Relaxed point defects in OAl2C7Si6 (Pmc21)

Each is one defect in a periodic cell, named by the atoms that it adds and removes. Nearby atoms may have rearranged, and its site needn't be the most stable one. Unless it was free, the lattice is the bulk crystal's, which may come from another functional.

Al in place of one O atom (Al25C84O11Si72, charge -1), loosely relaxed in r2SCAN:
192
Lattice="0 0 -10.1225 9.3305 0 -5.0613 0 -21.3961 0" pbc="T T T"
C 9.326 -9.797 -15.155
C 9.319 -15.119 -15.143
Al 6.279 -20.371 -13.356
Al 9.308 -20.355 -13.25
Si 6.214 -9.813 -13.251
Si 9.325 -9.813 -13.251
Si 7.771 -7.16 -13.255
Al 7.831 -1.806 -13.334
Si 7.761 -17.801 -13.212
Si 6.209 -15.124 -13.241
Si 9.32 -15.127 -13.242
Si 7.768 -12.468 -13.245
Si 6.207 -4.508 -13.247
O 6.238 -0.85 -12.773
C 7.771 -3.656 -12.658
C 7.75 -19.527 -12.56
C 6.202 -16.884 -12.611
C 9.32 -16.882 -12.61
C 4.655 -14.229 -12.613
C 7.765 -14.231 -12.614
C 6.213 -11.578 -12.618
C 9.323 -11.578 -12.618
C 4.657 -8.925 -12.625
C 7.769 -8.929 -12.626
C 6.213 -6.281 -12.626
C 9.329 -6.288 -12.635
C 4.661 -3.626 -12.626
Al 1.55 -19.631 -10.805
Al 4.689 -19.509 -10.814
Si 7.771 -3.585 -10.784
Al 3.038 -0.906 -10.812
Al 6.181 -0.897 -10.849
Al 7.813 -19.51 -10.652
Si 3.092 -16.9 -10.701
Si 6.215 -16.864 -10.713
Si 9.318 -16.851 -10.713
Si 1.542 -14.245 -10.708
Si 4.652 -14.232 -10.71
Si 7.765 -14.224 -10.71
Si 3.102 -11.583 -10.714
Si 6.212 -11.58 -10.715
Si 9.324 -11.576 -10.714
Si 1.553 -8.93 -10.722
Si 4.665 -8.931 -10.722
Si 7.771 -8.923 -10.723
Si 3.125 -6.289 -10.728
Si 6.221 -6.26 -10.724
Si 4.682 -3.568 -10.743
Si 1.654 -3.684 -10.644
C 7.728 -1.807 -10.306
O 9.32 -20.551 -10.198
O 3.229 -20.544 -10.179
O 6.2 -20.544 -10.172
C 1.471 -1.844 -10.246
C 4.623 -1.784 -10.232
C 1.55 -17.781 -10.054
C 4.668 -17.721 -10.068
C 7.772 -17.663 -10.063
C 3.098 -15.103 -10.08
C 6.207 -15.082 -10.08
C 9.322 -15.072 -10.079
C 1.546 -12.453 -10.085
C 4.655 -12.445 -10.085
C 7.767 -12.44 -10.087
C 3.107 -9.798 -10.092
C 6.218 -9.797 -10.093
C 9.327 -9.79 -10.094
C 4.673 -7.154 -10.097
C 1.56 -7.148 -10.1
C 7.775 -7.138 -10.1
C 0.006 -4.515 -10.107
C 3.174 -4.527 -10.082
C 6.233 -4.472 -10.101
Al 7.656 -1.833 -8.439
Al 3.036 -20.384 -8.287
Al 6.177 -20.398 -8.279
Al 1.5 -1.813 -8.28
Al 4.629 -1.816 -8.3
Si 1.545 -17.799 -8.156
Si 4.65 -17.782 -8.19
Si 7.76 -17.749 -8.206
Si 3.099 -15.123 -8.178
Si 6.205 -15.122 -8.176
Si 9.322 -15.126 -8.174
Si 1.547 -12.468 -8.182
Si 4.657 -12.466 -8.182
Si 7.768 -12.468 -8.184
Si 3.106 -9.813 -8.189
Si 6.217 -9.815 -8.19
Si 9.326 -9.813 -8.191
Si 1.557 -7.16 -8.193
Si 4.667 -7.156 -8.194
Si 7.773 -7.16 -8.2
Si 0.001 -4.514 -8.197
Si 3.128 -4.511 -8.184
Si 6.222 -4.482 -8.196
O 9.329 -1.064 -7.923
C 7.714 -19.521 -7.756
Al 9.309 -20.524 -7.712
C 4.617 -19.584 -7.672
O 3.088 -0.848 -7.71
O 6.216 -0.85 -7.702
C 1.545 -14.23 -7.551
C 4.654 -14.229 -7.551
C 7.765 -14.234 -7.552
C 3.103 -11.577 -7.556
C 6.214 -11.579 -7.557
C 9.323 -11.579 -7.557
C 1.552 -8.929 -7.565
C 4.666 -8.926 -7.564
C 7.771 -8.927 -7.565
C 3.115 -6.283 -7.563
C 6.229 -6.264 -7.57
C 1.563 -3.659 -7.597
C 4.673 -3.63 -7.564
C 1.554 -19.539 -7.523
C 3.101 -16.884 -7.546
C 6.201 -16.889 -7.541
C 9.318 -16.893 -7.533
C 7.823 -3.592 -7.525
O 0.006 -0.96 -7.532
Al 7.68 -19.63 -5.784
Al 4.573 -19.495 -5.759
Al 3.15 -0.898 -5.782
Si 3.104 -11.578 -5.653
Si 6.215 -11.583 -5.654
Si 9.324 -11.584 -5.654
Si 1.552 -8.922 -5.662
Si 4.659 -8.929 -5.661
Si 7.77 -8.929 -5.661
Si -0.001 -6.259 -5.672
Si 3.109 -6.257 -5.661
Si 6.206 -6.284 -5.667
Si 1.563 -3.585 -5.723
Si 4.657 -3.56 -5.683
Al 0 -0.901 -5.68
Al 6.326 -0.853 -5.74
Al 1.482 -19.518 -5.613
Si 3.086 -16.862 -5.646
Si 6.209 -16.9 -5.64
Si 9.315 -16.93 -5.631
Si 1.546 -14.221 -5.647
Si 4.658 -14.232 -5.648
Si 7.768 -14.245 -5.649
Si 7.694 -3.684 -5.59
C 7.876 -1.852 -5.182
C 1.604 -1.808 -5.243
C 4.728 -1.771 -5.186
Al 9.213 -0.112 -5.204
O 3.082 -20.54 -5.107
O 5.99 -20.506 -5.114
C 0.002 -4.468 -5.058
C 7.752 -17.792 -4.995
C 1.531 -17.679 -4.998
C 4.632 -17.715 -5.005
C 3.101 -15.08 -5.018
C 6.213 -15.103 -5.02
C 7.77 -12.453 -5.026
C 1.549 -12.438 -5.023
C 4.661 -12.445 -5.023
C 3.105 -9.795 -5.031
C 6.215 -9.797 -5.032
C 4.657 -7.15 -5.036
C 1.554 -7.137 -5.039
C 7.77 -7.145 -5.039
C 3.103 -4.468 -5.037
C 6.167 -4.518 -5.023
Al 1.674 -1.832 -3.378
Al 4.709 -1.815 -3.256
Al 3.123 -20.396 -3.207
Si 0 -4.525 -3.168
Si 1.542 -17.766 -3.134
Si 4.652 -17.786 -3.125
Si 3.102 -15.124 -3.114
Si 1.548 -12.468 -3.121
Si 4.657 -12.467 -3.121
Si 3.105 -9.815 -3.128
Si 1.554 -7.16 -3.139
Si 4.661 -7.155 -3.133
Si 3.11 -4.481 -3.132
C 1.586 -19.539 -2.654
C 4.686 -19.586 -2.602
O 3.117 -0.856 -2.636
C 3.099 -16.892 -2.479
C 1.546 -14.234 -2.488
C 3.102 -11.579 -2.494
C 1.551 -8.927 -2.504
C -0.001 -6.281 -2.516
C 3.099 -6.264 -2.508
C 1.507 -3.589 -2.459
Al 0.011 -2.223 -1.406
Si 0.002 -6.284 -0.614

Al in place of one O atom (Al25C84O11Si72, charge -3), loosely relaxed in r2SCAN:
192
Lattice="0 0 -10.1225 9.3305 0 -5.0613 0 -21.3961 0" pbc="T T T"
C 9.321 -15.09 -15.16
C 9.324 -9.811 -15.17
C 9.327 -4.564 -15.171
Al 9.269 -20.573 -15.115
Al 7.824 -1.851 -13.357
Al 6.302 -20.384 -13.348
Si 6.203 -15.114 -13.257
Si 9.322 -15.126 -13.262
Si 7.768 -12.471 -13.262
Si 6.215 -9.822 -13.268
Si 9.323 -9.82 -13.267
Si 7.769 -7.172 -13.27
Si 6.217 -4.523 -13.272
Si 9.326 -4.528 -13.27
Si 7.748 -17.799 -13.213
Al 9.316 -20.416 -12.832
O 6.241 -0.859 -12.747
C 6.192 -16.868 -12.622
C 9.322 -16.877 -12.632
C 4.656 -14.217 -12.628
C 7.766 -14.231 -12.63
C 6.215 -11.587 -12.636
C 9.323 -11.588 -12.635
C 4.661 -8.955 -12.641
C 7.769 -8.948 -12.64
C 6.214 -6.311 -12.643
C 9.325 -6.313 -12.641
C 4.662 -3.666 -12.637
C 7.77 -3.68 -12.632
C 7.698 -19.489 -12.467
Al 1.725 -19.4 -10.933
Al 4.731 -19.528 -10.831
Si 4.655 -3.606 -10.751
Si 7.764 -3.615 -10.755
Al 6.211 -0.955 -10.82
Al 3.048 -0.93 -10.782
Si 6.219 -16.851 -10.729
Si 3.13 -16.841 -10.708
Si 9.323 -16.831 -10.738
Si 1.549 -14.233 -10.724
Si 4.663 -14.204 -10.727
Si 7.767 -14.217 -10.726
Si 3.102 -11.58 -10.733
Si 6.217 -11.573 -10.733
Si 9.323 -11.575 -10.732
Si 1.551 -8.939 -10.738
Si 4.664 -8.94 -10.739
Si 7.77 -8.926 -10.738
Si 3.122 -6.304 -10.741
Si 6.213 -6.278 -10.742
Si 9.326 -6.271 -10.74
Si 1.582 -3.707 -10.742
Al 9.328 -0.98 -10.672
Al 7.796 -19.508 -10.529
O 6.175 -20.585 -10.171
O 3.247 -20.524 -10.196
C 1.604 -1.99 -10.2
C 7.734 -1.852 -10.201
C 4.641 -1.812 -10.233
C 1.612 -17.651 -10.052
C 4.683 -17.718 -10.083
C 7.782 -17.608 -10.078
C 3.124 -15.054 -10.096
C 6.207 -15.064 -10.097
C 9.324 -15.054 -10.095
C 1.547 -12.448 -10.104
C 4.662 -12.428 -10.103
C 7.767 -12.437 -10.103
C 3.105 -9.81 -10.109
C 6.219 -9.805 -10.108
C 9.324 -9.801 -10.109
C 1.557 -7.179 -10.112
C 4.669 -7.184 -10.112
C 7.771 -7.16 -10.112
C 3.137 -4.563 -10.108
C 6.208 -4.514 -10.116
C 9.327 -4.508 -10.112
Al 6.171 -20.462 -8.29
Al 3.031 -20.393 -8.278
Al 1.506 -1.858 -8.285
Al 4.644 -1.854 -8.3
Al 7.75 -1.919 -8.297
Si 1.563 -17.797 -8.158
Si 4.661 -17.792 -8.201
Si 7.767 -17.728 -8.238
Si 3.108 -15.116 -8.196
Si 6.204 -15.115 -8.195
Si 9.323 -15.124 -8.188
Si 1.546 -12.471 -8.201
Si 4.657 -12.462 -8.202
Si 7.767 -12.47 -8.2
Si 3.101 -9.822 -8.207
Si 6.214 -9.822 -8.206
Si 9.324 -9.821 -8.206
Si 1.551 -7.172 -8.208
Si 4.657 -7.181 -8.211
Si 7.767 -7.175 -8.21
Si 3.107 -4.525 -8.211
Si 6.208 -4.535 -8.216
Si 9.326 -4.541 -8.211
C 7.725 -19.533 -7.906
O 9.33 -1.083 -7.778
C 4.635 -19.588 -7.68
O 3.084 -0.859 -7.683
O 6.221 -0.869 -7.669
C 3.119 -16.871 -7.559
C 6.202 -16.874 -7.553
C 1.547 -14.231 -7.569
C 4.656 -14.217 -7.567
C 7.765 -14.232 -7.567
C 3.099 -11.586 -7.575
C 6.214 -11.587 -7.574
C 9.323 -11.589 -7.574
C 4.657 -8.955 -7.58
C 7.768 -8.951 -7.58
C 1.548 -8.948 -7.579
C 3.108 -6.312 -7.581
C 6.206 -6.321 -7.584
C 9.326 -6.325 -7.583
C 1.554 -3.685 -7.57
C 4.661 -3.667 -7.575
C 7.761 -3.726 -7.569
C 9.322 -16.887 -7.539
O 0.002 -0.988 -7.482
Al 9.317 -20.505 -7.432
C 1.616 -19.5 -7.437
Al 7.545 -19.375 -5.922
Al 4.57 -19.525 -5.761
Al 3.114 -0.955 -5.752
Si 3.091 -16.853 -5.665
Si 1.546 -14.215 -5.665
Si 4.647 -14.203 -5.666
Si 7.764 -14.232 -5.664
Si 3.098 -11.572 -5.672
Si 6.212 -11.58 -5.672
Si 9.323 -11.584 -5.671
Si 1.548 -8.926 -5.677
Si 4.654 -8.941 -5.677
Si 7.767 -8.939 -5.677
Si 3.108 -6.278 -5.68
Si 6.198 -6.304 -5.68
Si 9.326 -6.306 -5.678
Si 7.741 -3.712 -5.684
Si 1.56 -3.618 -5.693
Si 4.669 -3.604 -5.689
Al 6.285 -0.918 -5.719
Si 9.32 -16.905 -5.633
Si 6.178 -16.834 -5.646
Al 1.519 -19.514 -5.506
O -0.001 -20.579 -5.304
C 4.688 -1.809 -5.173
O 3.12 -20.58 -5.105
O 6.042 -20.516 -5.144
C 1.55 -7.159 -5.05
C 4.651 -7.184 -5.051
C 7.764 -7.179 -5.051
C 3.115 -4.513 -5.054
C 7.723 -1.997 -5.149
C 1.591 -1.856 -5.142
C 4.628 -17.714 -5.022
C 7.696 -17.65 -4.993
C 1.53 -17.626 -5.013
C 3.103 -15.065 -5.036
C 6.187 -15.05 -5.034
C 1.548 -12.436 -5.041
C 4.651 -12.428 -5.042
C 7.767 -12.447 -5.043
C 3.098 -9.805 -5.047
C 6.213 -9.81 -5.048
C 6.185 -4.564 -5.047
Al 3.136 -20.457 -3.215
Si 1.546 -17.743 -3.166
Si 3.115 -4.533 -3.153
Al 1.575 -1.919 -3.239
Al 4.686 -1.852 -3.241
Si 4.651 -17.793 -3.14
Si 3.107 -15.117 -3.133
Si 1.547 -12.47 -3.139
Si 4.656 -12.462 -3.14
Si 3.103 -9.821 -3.145
Si 1.553 -7.175 -3.148
Si 4.663 -7.18 -3.15
C 1.591 -19.535 -2.79
C 4.685 -19.59 -2.628
O 3.102 -0.871 -2.604
C 3.109 -16.876 -2.492
C 1.548 -14.232 -2.505
C 3.101 -11.587 -2.512
C 1.55 -8.951 -2.518
C 3.115 -6.32 -2.523
C 1.561 -3.724 -2.506
Al 0.001 -1.274 -0.771

Al in place of one O atom (Al25C84O11Si72, charge +2, atomic moments summing to 0.4 μB), loosely relaxed in r2SCAN:
192
Lattice="0 0 -10.1225 9.3305 0 -5.0613 0 -21.3961 0" pbc="T T T"
C 9.318 -4.495 -15.136
Al 6.223 -20.487 -13.405
Si 7.792 -17.832 -13.286
Al 7.761 -1.902 -13.34
Si 6.245 -15.106 -13.219
Si 7.793 -12.461 -13.246
Si 6.229 -9.815 -13.243
Si 7.776 -7.173 -13.24
Si 6.213 -4.536 -13.236
Si 9.324 -4.53 -13.236
C 7.794 -19.633 -12.789
O 6.204 -0.871 -12.727
C 6.249 -16.926 -12.643
C 4.688 -14.252 -12.616
C 7.801 -14.254 -12.619
C 6.236 -11.599 -12.617
C 4.672 -8.95 -12.613
C 7.784 -8.949 -12.614
C 6.22 -6.304 -12.609
C 4.659 -3.669 -12.593
C 7.768 -3.674 -12.592
Al 7.787 -19.564 -10.864
Al 4.7 -19.54 -10.868
Al 3.093 -0.968 -10.773
Al 6.2 -1.002 -10.831
Al 9.309 -0.994 -10.798
Al 1.694 -19.476 -10.731
Si 6.253 -16.887 -10.735
Si 3.154 -16.846 -10.736
Si 1.579 -14.226 -10.726
Si 4.691 -14.215 -10.715
Si 7.806 -14.23 -10.719
Si 3.125 -11.579 -10.714
Si 6.236 -11.576 -10.715
Si 1.563 -8.929 -10.713
Si 4.669 -8.931 -10.712
Si 7.781 -8.933 -10.712
Si 3.104 -6.276 -10.709
Si 6.216 -6.284 -10.708
Si 9.325 -6.286 -10.708
Si 1.53 -3.61 -10.718
Si 4.654 -3.623 -10.717
Si 7.763 -3.632 -10.718
O 6.232 -20.534 -10.212
O 9.299 -20.537 -10.174
C 1.506 -1.756 -10.193
C 4.648 -1.802 -10.18
C 7.749 -1.808 -10.193
O 3.213 -20.511 -10.146
C 4.697 -17.762 -10.095
C 7.81 -17.772 -10.117
C 1.62 -17.664 -10.081
C 0.009 -15.116 -10.101
C 3.146 -15.092 -10.1
C 6.248 -15.129 -10.09
C 1.568 -12.465 -10.091
C 4.687 -12.459 -10.086
C 7.791 -12.469 -10.089
C 0.01 -9.809 -10.085
C 3.117 -9.813 -10.083
C 6.228 -9.811 -10.084
C 1.555 -7.156 -10.08
C 4.66 -7.155 -10.079
C 7.773 -7.161 -10.08
C 3.093 -4.481 -10.075
C 6.208 -4.498 -10.076
C 9.317 -4.504 -10.074
Al 6.245 -20.579 -8.343
Al 0.053 -20.501 -8.318
Si 7.887 -17.763 -8.276
Al 1.536 -1.885 -8.278
Al 4.656 -1.916 -8.265
Al 7.769 -1.925 -8.278
Al 3.193 -20.465 -8.219
Si 1.58 -17.787 -8.218
Si 4.635 -17.768 -8.239
Si 0.019 -15.13 -8.197
Si 3.129 -15.113 -8.202
Si 6.248 -15.116 -8.192
Si 1.57 -12.467 -8.189
Si 4.686 -12.463 -8.188
Si 7.791 -12.463 -8.191
Si 0.009 -9.816 -8.183
Si 3.118 -9.82 -8.182
Si 6.229 -9.817 -8.182
Si 1.555 -7.173 -8.178
Si 4.663 -7.176 -8.177
Si 7.775 -7.178 -8.178
Si 3.101 -4.532 -8.174
Si 6.212 -4.543 -8.175
Si 9.322 -4.542 -8.173
C 1.61 -19.603 -7.691
O 6.218 -0.887 -7.655
O 9.301 -0.891 -7.682
C 7.772 -19.6 -7.618
C 0.014 -16.932 -7.593
C 3.126 -16.907 -7.57
C 1.574 -14.26 -7.569
C 4.693 -14.265 -7.557
C 7.8 -14.264 -7.563
C 0.016 -11.601 -7.558
C 3.126 -11.606 -7.556
C 6.237 -11.602 -7.554
C 1.562 -8.951 -7.552
C 4.671 -8.953 -7.552
C 7.784 -8.953 -7.552
O 0 -0.876 -7.64
O 3.126 -0.855 -7.64
C 4.771 -19.577 -7.538
C 6.258 -16.966 -7.532
C 0 -6.301 -7.549
C 3.108 -6.302 -7.55
C 6.219 -6.311 -7.549
C 1.551 -3.663 -7.534
C 4.659 -3.684 -7.531
C 7.766 -3.69 -7.533
Al 6.373 -18.805 -6.528
Al 1.479 -19.558 -5.768
Si 0.035 -16.886 -5.688
Si 3.13 -16.882 -5.679
Si 1.576 -14.231 -5.667
Si 4.669 -14.201 -5.658
Si 7.816 -14.196 -5.662
Si 0.015 -11.583 -5.656
Si 3.12 -11.575 -5.654
Si 6.235 -11.572 -5.653
Si 1.56 -8.932 -5.651
Si 4.668 -8.934 -5.651
Si 7.782 -8.931 -5.651
Si 1.537 -3.636 -5.654
Si 4.653 -3.635 -5.655
Si 7.75 -3.648 -5.656
Al 3.067 -1.037 -5.732
Al 6.191 -0.95 -5.724
Al 9.228 -0.951 -5.721
Al 8.519 -19.682 -5.649
Si 6.244 -16.729 -5.572
Si 3.106 -6.285 -5.647
Si 6.213 -6.292 -5.647
Si 9.329 -6.282 -5.646
Al 4.401 -19.646 -5.535
O 2.948 -20.599 -5.078
O 5.987 -20.555 -5.147
C 4.731 -17.764 -5.058
C 7.769 -17.821 -5.091
C 7.712 -1.859 -5.125
C 1.517 -1.832 -5.115
C 4.639 -1.82 -5.138
C 1.589 -17.772 -5.029
C 0.027 -15.125 -5.043
C 3.139 -15.121 -5.038
C 6.248 -15.036 -5.001
C 1.572 -12.47 -5.03
C 4.676 -12.454 -5.025
C 7.796 -12.45 -5.027
C 0.007 -9.816 -5.025
C 3.114 -9.812 -5.022
C 6.227 -9.81 -5.022
C 1.552 -7.16 -5.019
C 4.66 -7.165 -5.018
C 7.775 -7.159 -5.019
C 3.096 -4.501 -5.014
C 6.201 -4.515 -5.013
Al 0.002 -20.507 -3.184
Al 1.532 -1.908 -3.199
Al 4.651 -1.902 -3.225
Al 3.059 -20.513 -3.139
Si 1.596 -17.806 -3.138
Si 4.694 -17.804 -3.146
Si 0.037 -15.115 -3.142
Si 3.137 -15.122 -3.134
Si 1.574 -12.465 -3.128
Si 4.681 -12.461 -3.122
Si 0.009 -9.819 -3.123
Si 3.118 -9.818 -3.12
Si 1.555 -7.175 -3.117
Si 4.665 -7.175 -3.116
Si 3.102 -4.533 -3.112
C 4.654 -19.618 -2.672
C 1.536 -19.601 -2.555
O 3.093 -0.881 -2.568
C 0.049 -16.907 -2.519
C 3.149 -16.917 -2.519
C 1.583 -14.255 -2.505
C 0.016 -11.604 -2.497
C 3.125 -11.601 -2.493
C 1.562 -8.951 -2.491
C 0 -6.309 -2.487
C 3.109 -6.302 -2.488
C 1.544 -3.676 -2.467
Si 0.045 -16.874 -0.623
Si 0.018 -11.571 -0.595

Al in place of one O atom (Al25C84O11Si72, charge -2, atomic moments summing to 0.4 μB), loosely relaxed in r2SCAN:
192
Lattice="0 0 -10.1225 9.3305 0 -5.0613 0 -21.3961 0" pbc="T T T"
C 9.321 -15.108 -15.162
C 9.324 -9.81 -15.168
C 9.328 -4.539 -15.166
Al 9.246 -20.544 -15.119
Al 6.292 -20.391 -13.346
Si 6.205 -15.116 -13.26
Si 9.321 -15.129 -13.264
Si 7.767 -12.471 -13.262
Si 6.215 -9.821 -13.266
Si 9.324 -9.82 -13.265
Si 7.77 -7.171 -13.265
Si 6.218 -4.522 -13.266
Si 9.327 -4.526 -13.264
Al 7.82 -1.85 -13.338
Si 7.748 -17.807 -13.213
Al 9.314 -20.414 -12.816
O 6.24 -0.859 -12.745
C 6.193 -16.875 -12.63
C 9.322 -16.886 -12.638
C 4.656 -14.224 -12.632
C 7.766 -14.236 -12.632
C 6.214 -11.589 -12.635
C 9.323 -11.59 -12.635
C 4.661 -8.951 -12.638
C 7.769 -8.947 -12.637
C 6.215 -6.305 -12.638
C 9.326 -6.308 -12.636
C 4.663 -3.664 -12.629
C 7.771 -3.675 -12.627
C 7.692 -19.498 -12.466
Al 1.781 -19.464 -10.951
Al 4.751 -19.527 -10.84
Al 6.214 -0.957 -10.821
Al 3.077 -0.938 -10.783
Si 3.122 -16.859 -10.714
Si 6.218 -16.851 -10.736
Si 9.322 -16.831 -10.742
Si 1.545 -14.237 -10.728
Si 4.657 -14.211 -10.73
Si 7.766 -14.217 -10.728
Si 3.1 -11.581 -10.733
Si 6.214 -11.575 -10.732
Si 9.323 -11.577 -10.732
Si 1.55 -8.936 -10.735
Si 4.662 -8.938 -10.736
Si 7.77 -8.928 -10.735
Si 3.118 -6.298 -10.736
Si 6.214 -6.278 -10.736
Si 9.326 -6.274 -10.734
Si 1.583 -3.686 -10.733
Si 4.66 -3.61 -10.745
Si 7.767 -3.617 -10.749
Al 9.329 -0.98 -10.677
Al 7.788 -19.504 -10.532
O 9.328 -20.575 -10.36
O 6.178 -20.588 -10.176
O 3.259 -20.528 -10.2
C 1.604 -1.945 -10.187
C 4.654 -1.816 -10.225
C 7.74 -1.845 -10.202
C 1.591 -17.714 -10.065
C 4.681 -17.726 -10.089
C 7.781 -17.611 -10.084
C 3.113 -15.076 -10.1
C 6.205 -15.071 -10.101
C 9.324 -15.059 -10.099
C 1.545 -12.455 -10.104
C 4.657 -12.438 -10.104
C 7.766 -12.441 -10.104
C 3.103 -9.81 -10.107
C 6.217 -9.806 -10.106
C 9.324 -9.803 -10.107
C 1.554 -7.171 -10.108
C 4.667 -7.177 -10.108
C 7.771 -7.158 -10.107
C 3.133 -4.547 -10.103
C 6.213 -4.509 -10.109
C 9.327 -4.504 -10.105
Al 6.16 -20.471 -8.304
Al 3.039 -20.401 -8.274
Al 1.513 -1.859 -8.266
Al 4.643 -1.863 -8.296
Al 7.742 -1.911 -8.304
Si 1.56 -17.806 -8.16
Si 4.659 -17.791 -8.207
Si 7.766 -17.72 -8.247
Si 3.105 -15.118 -8.199
Si 6.204 -15.115 -8.199
Si 9.322 -15.121 -8.193
Si 1.547 -12.471 -8.201
Si 4.657 -12.463 -8.203
Si 7.766 -12.469 -8.201
Si 3.102 -9.82 -8.205
Si 6.214 -9.82 -8.204
Si 9.324 -9.819 -8.204
Si 1.551 -7.171 -8.204
Si 4.659 -7.177 -8.206
Si 7.769 -7.173 -8.205
Si 3.108 -4.527 -8.204
Si 6.212 -4.531 -8.208
Si 9.327 -4.535 -8.204
C 7.712 -19.533 -7.915
C 4.639 -19.588 -7.681
O 3.088 -0.859 -7.678
O 6.22 -0.867 -7.664
C 3.114 -16.878 -7.568
C 6.204 -16.881 -7.556
C 1.546 -14.236 -7.571
C 4.655 -14.224 -7.57
C 7.765 -14.236 -7.57
C 3.101 -11.588 -7.574
C 6.213 -11.589 -7.573
C 9.323 -11.591 -7.574
C 4.658 -8.951 -7.577
C 1.549 -8.947 -7.576
C 7.768 -8.949 -7.577
C 3.108 -6.308 -7.576
C 6.21 -6.312 -7.578
C 9.326 -6.315 -7.577
C 1.555 -3.682 -7.564
C 4.662 -3.666 -7.568
C 7.766 -3.703 -7.559
Al 9.313 -20.486 -7.512
C 9.321 -16.892 -7.544
O 0.002 -0.968 -7.495
C 1.618 -19.51 -7.44
Al 7.471 -19.426 -5.949
Al 4.541 -19.523 -5.766
Al 3.112 -0.958 -5.751
Si 3.09 -16.853 -5.672
Si 6.184 -16.849 -5.65
Si 1.547 -14.215 -5.667
Si 4.652 -14.21 -5.669
Si 7.767 -14.236 -5.667
Si 3.101 -11.573 -5.671
Si 6.214 -11.581 -5.671
Si 9.323 -11.584 -5.671
Si 1.549 -8.927 -5.673
Si 4.658 -8.937 -5.674
Si 7.769 -8.936 -5.674
Si 3.11 -6.278 -5.674
Si 6.206 -6.294 -5.675
Si 9.326 -6.294 -5.674
Si 7.749 -3.678 -5.676
Si 1.558 -3.621 -5.688
Si 4.667 -3.607 -5.684
Al 6.255 -0.922 -5.722
Si 9.318 -16.916 -5.642
Al 1.521 -19.51 -5.513
O 6.022 -20.519 -5.15
C 4.68 -1.812 -5.163
O 3.109 -20.582 -5.105
C 1.587 -1.85 -5.143
C 7.744 -1.925 -5.14
C 4.628 -17.72 -5.027
C 7.712 -17.707 -5.006
C 1.53 -17.631 -5.016
C 3.105 -15.072 -5.04
C 6.196 -15.069 -5.038
C 7.769 -12.454 -5.042
C 1.549 -12.439 -5.042
C 4.655 -12.436 -5.043
C 3.102 -9.804 -5.045
C 6.215 -9.81 -5.045
C 1.551 -7.157 -5.046
C 4.658 -7.174 -5.047
C 7.768 -7.17 -5.046
C 3.114 -4.509 -5.047
C 6.197 -4.538 -5.042
Al 3.14 -20.466 -3.225
Si 1.545 -17.736 -3.171
Al 1.586 -1.913 -3.247
Al 4.688 -1.859 -3.235
Si 4.65 -17.792 -3.146
Si 3.106 -15.117 -3.136
Si 1.548 -12.468 -3.14
Si 4.656 -12.462 -3.141
Si 3.103 -9.819 -3.143
Si 1.552 -7.173 -3.144
Si 4.663 -7.176 -3.145
Si 3.114 -4.531 -3.146
C 1.596 -19.536 -2.789
O 0.001 -1.038 -2.697
C 4.678 -19.591 -2.632
O 3.105 -0.87 -2.599
C 3.105 -16.884 -2.496
C 1.548 -14.236 -2.508
C 3.101 -11.588 -2.512
C 1.55 -8.948 -2.516
C 3.112 -6.312 -2.517
C 1.559 -3.703 -2.496
Al 0.023 -1.269 -0.802
